Relaxed structures from a DFT study of the reaction Si2H6(g) + H* → Si2H5* + H2(g) (exchange with a surface group; the molecule's Si atom gives one of its own H atoms to the leaving group, and takes the surface's) at a surface Ge atom on H-covered Ge(111)

They can include metastable forms and reference structures, such as a clean host or a free molecule. Learned potentials proposed many of the starting structures, and made any amorphous part.

A slab (Ge72H24Si2), relaxed in r2SCAN+rVV10 with the first 27 atoms held:
98
Lattice="12.0007 0 0 -6.0004 10.3929 0 0 0 32.5" pbc="T T F"
H 0 0 6
H 4 0 6
H 8.001 0 6
H -2 3.464 6
H 2 3.464 6
H 6 3.464 6
H -4 6.929 6
H 0 6.929 6
H 4 6.929 6
Ge 0 0 7.54
Ge 4 0 7.54
Ge 8.001 0 7.54
Ge -2 3.464 7.54
Ge 2 3.464 7.54
Ge 6 3.464 7.54
Ge -4 6.929 7.54
Ge 0 6.929 7.54
Ge 4 6.929 7.54
Ge 0 2.309 8.357
Ge 4 2.309 8.357
Ge 8.001 2.309 8.357
Ge -2 5.774 8.357
Ge 2 5.774 8.357
Ge 6 5.774 8.357
Ge -4 9.238 8.357
Ge 0 9.238 8.357
Ge 4 9.238 8.357
Ge 0.002 2.308 10.795
Ge 4.002 2.309 10.796
Ge 8.003 2.307 10.794
Ge -1.998 5.77 10.795
Ge 2.003 5.771 10.796
Ge 6.001 5.771 10.795
Ge -3.999 9.238 10.795
Ge 0.004 9.237 10.794
Ge 4.001 9.237 10.794
Ge 2.003 1.155 11.614
Ge 6.004 1.153 11.613
Ge 10.004 1.152 11.612
Ge 0.005 4.615 11.615
Ge 4.003 4.616 11.618
Ge 8.003 4.615 11.612
Ge -1.996 8.081 11.604
Ge 2.005 8.08 11.613
Ge 6.002 8.08 11.61
Ge -1.994 8.08 14.046
Ge 2.004 1.153 14.061
Ge 6.006 1.153 14.06
Ge 10.006 1.151 14.059
Ge 0.007 4.613 14.062
Ge 4.004 4.614 14.068
Ge 8.003 4.613 14.058
Ge 2.008 8.079 14.06
Ge 6.004 8.077 14.056
Ge -1.995 3.46 14.875
Ge 2.007 3.459 14.895
Ge 6.006 3.46 14.888
Ge -3.99 6.925 14.864
Ge 0.005 6.925 14.868
Ge 4.008 6.923 14.884
Ge -5.995 10.385 14.872
Ge -1.993 10.386 14.867
Ge 2.007 10.388 14.878
Ge -1.995 3.459 17.316
Ge 2.005 3.456 17.344
Ge 6.007 3.46 17.334
Ge -3.986 6.926 17.3
Ge 0.004 6.926 17.305
Ge 4.011 6.922 17.329
Ge -5.993 10.383 17.311
Ge -1.992 10.384 17.305
Ge 2.008 10.387 17.319
Ge -0.002 2.294 18.101
Ge 4.01 2.29 18.107
Ge 8.011 2.302 18.105
Ge -1.991 5.769 18.094
Ge 2 5.777 18.099
Ge 6.025 5.776 18.099
Ge -3.99 9.231 18.092
Ge 0.007 9.232 18.095
Ge 4.01 9.232 18.103
H 4.017 2.238 19.647
H -0.024 2.268 19.64
H 8.021 2.298 19.648
H -1.992 5.775 19.636
H 1.967 5.816 19.639
H 6.074 5.805 19.638
H -3.985 9.226 19.634
H 0.003 9.227 19.637
H 4.015 9.236 19.645
H 4.157 4.621 20.646
H 0.505 4.267 21.403
H 1.733 2.219 21.748
Si 3.594 4.776 22.01
Si 1.572 3.622 22.209
H 3.404 6.225 22.279
H 4.579 4.235 22.984
H 1.142 3.604 23.632

A slab (Ge72H24Si2), relaxed in r2SCAN+rVV10 with the first 27 atoms held:
98
Lattice="12.0007 0 0 -6.0004 10.3929 0 0 0 32.5" pbc="T T F"
H 0 0 6
H 4 0 6
H 8.001 0 6
H -2 3.464 6
H 2 3.464 6
H 6 3.464 6
H -4 6.929 6
H 0 6.929 6
H 4 6.929 6
Ge 0 0 7.54
Ge 4 0 7.54
Ge 8.001 0 7.54
Ge -2 3.464 7.54
Ge 2 3.464 7.54
Ge 6 3.464 7.54
Ge -4 6.929 7.54
Ge 0 6.929 7.54
Ge 4 6.929 7.54
Ge 0 2.309 8.357
Ge 4 2.309 8.357
Ge 8.001 2.309 8.357
Ge -2 5.774 8.357
Ge 2 5.774 8.357
Ge 6 5.774 8.357
Ge -4 9.238 8.357
Ge 0 9.238 8.357
Ge 4 9.238 8.357
Ge 0.006 2.307 10.793
Ge 4.006 2.308 10.794
Ge 8.006 2.308 10.793
Ge -1.994 5.771 10.793
Ge 2.005 5.772 10.794
Ge 6.005 5.772 10.794
Ge -3.996 9.236 10.793
Ge 0.007 9.236 10.793
Ge 4.006 9.236 10.793
Ge 2.008 1.152 11.61
Ge 6.008 1.152 11.608
Ge 10.008 1.152 11.608
Ge 0.007 4.614 11.61
Ge 4.006 4.617 11.612
Ge 8.008 4.617 11.609
Ge -1.994 8.081 11.605
Ge 2.009 8.08 11.61
Ge 6.007 8.08 11.611
Ge -1.991 8.081 14.048
Ge 6.013 1.149 14.052
Ge 10.013 1.149 14.054
Ge 2.012 1.151 14.055
Ge 0.013 4.611 14.055
Ge 4.01 4.615 14.059
Ge 8.013 4.614 14.054
Ge 2.015 8.078 14.056
Ge 6.011 8.077 14.056
Ge -1.987 3.457 14.871
Ge 2.014 3.457 14.88
Ge 6.014 3.457 14.867
Ge -3.986 6.923 14.869
Ge 0.01 6.924 14.859
Ge 4.015 6.922 14.883
Ge -5.986 10.387 14.87
Ge -1.986 10.387 14.868
Ge 2.014 10.387 14.87
Ge -1.983 3.455 17.311
Ge 2.017 3.454 17.325
Ge 6.02 3.453 17.305
Ge -3.981 6.921 17.309
Ge 0.01 6.926 17.294
Ge 4.021 6.921 17.328
Ge -5.982 10.385 17.31
Ge -1.984 10.386 17.308
Ge 2.017 10.385 17.311
Ge 0.015 2.298 18.1
Ge 4.024 2.299 18.096
Ge 8.019 2.3 18.094
Ge -1.979 5.765 18.089
Ge 2.007 5.772 18.078
Ge 6.028 5.758 18.093
Ge -3.981 9.23 18.093
Ge 0.017 9.23 18.09
Ge 4.019 9.235 18.098
H 0.006 2.291 19.642
H 4.048 2.285 19.637
H 8.018 2.302 19.636
H 6.059 5.737 19.634
H -1.967 5.768 19.632
H 1.963 5.785 19.618
H -3.976 9.23 19.635
H 0.015 9.223 19.632
H 4.021 9.253 19.64
H 4.115 6.777 20.936
H 2.055 3.647 21.129
H 1.971 7.208 21.956
Si 3.248 6.461 22.099
H 4.151 3.432 22.306
Si 2.858 4.161 22.269
H 3.935 6.929 23.331
H 2.121 3.879 23.528

A slab (Ge72H22Si2), relaxed in r2SCAN+rVV10 with the first 27 atoms held:
96
Lattice="12.0007 0 0 -6.0004 10.3929 0 0 0 32.5" pbc="T T F"
H 0 0 6
H 4 0 6
H 8.001 0 6
H -2 3.464 6
H 2 3.464 6
H 6 3.464 6
H -4 6.929 6
H 0 6.929 6
H 4 6.929 6
Ge 0 0 7.54
Ge 4 0 7.54
Ge 8.001 0 7.54
Ge -2 3.464 7.54
Ge 2 3.464 7.54
Ge 6 3.464 7.54
Ge -4 6.929 7.54
Ge 0 6.929 7.54
Ge 4 6.929 7.54
Ge 0 2.309 8.357
Ge 4 2.309 8.357
Ge 8.001 2.309 8.357
Ge -2 5.774 8.357
Ge 2 5.774 8.357
Ge 6 5.774 8.357
Ge -4 9.238 8.357
Ge 0 9.238 8.357
Ge 4 9.238 8.357
Ge 0.003 2.306 10.794
Ge 4.006 2.305 10.793
Ge 8.002 2.309 10.794
Ge -1.997 5.773 10.796
Ge 2.004 5.774 10.794
Ge 6.004 5.77 10.794
Ge -3.995 9.237 10.795
Ge 0.003 9.237 10.795
Ge 4.006 9.236 10.793
Ge 2.007 1.153 11.612
Ge 6.006 1.152 11.611
Ge 10.003 1.153 11.609
Ge 0.005 4.616 11.612
Ge 4.004 4.614 11.61
Ge 8.006 4.617 11.611
Ge -1.992 8.081 11.611
Ge 2.006 8.084 11.611
Ge 6.006 8.079 11.604
Ge 6.011 8.081 14.047
Ge 6.009 1.15 14.057
Ge 2.008 1.155 14.058
Ge 10.005 1.151 14.054
Ge 0.006 4.614 14.06
Ge 4.007 4.613 14.055
Ge 8.007 4.614 14.056
Ge -1.989 8.082 14.056
Ge 2.008 8.081 14.057
Ge -1.993 3.459 14.875
Ge 2.007 3.462 14.882
Ge 6.01 3.459 14.875
Ge -3.991 6.926 14.865
Ge 0.012 6.923 14.877
Ge 4.013 6.923 14.864
Ge -5.991 10.386 14.863
Ge -1.993 10.391 14.873
Ge 2.01 10.389 14.877
Ge -1.994 3.46 17.315
Ge 2.009 3.462 17.328
Ge 6.009 3.457 17.316
Ge -3.992 6.922 17.303
Ge 0.014 6.917 17.322
Ge 4.005 6.917 17.303
Ge -5.992 10.381 17.3
Ge -1.991 10.387 17.313
Ge 2.01 10.384 17.321
Ge 0.004 2.293 18.086
Ge 4.012 2.301 18.104
Ge 8.01 2.301 18.101
Ge -1.992 5.771 18.098
Ge 2.014 5.767 18.14
Ge 6.012 5.769 18.091
Ge -3.992 9.229 18.091
Ge 0.007 9.231 18.101
Ge 4.014 9.225 18.096
H -0.007 2.262 19.627
H 4.018 2.295 19.648
H 8.015 2.306 19.643
H -2.005 5.777 19.64
H 6.03 5.771 19.633
H -3.997 9.229 19.633
H -0.001 9.241 19.643
H 4.032 9.228 19.639
Si 2.151 5.959 20.516
H 3.587 5.845 20.895
H 1.706 7.338 20.863
H -0.487 4.368 21.339
H 1.523 3.049 21.588
Si 0.934 4.4 21.765
H 0.993 4.764 23.205
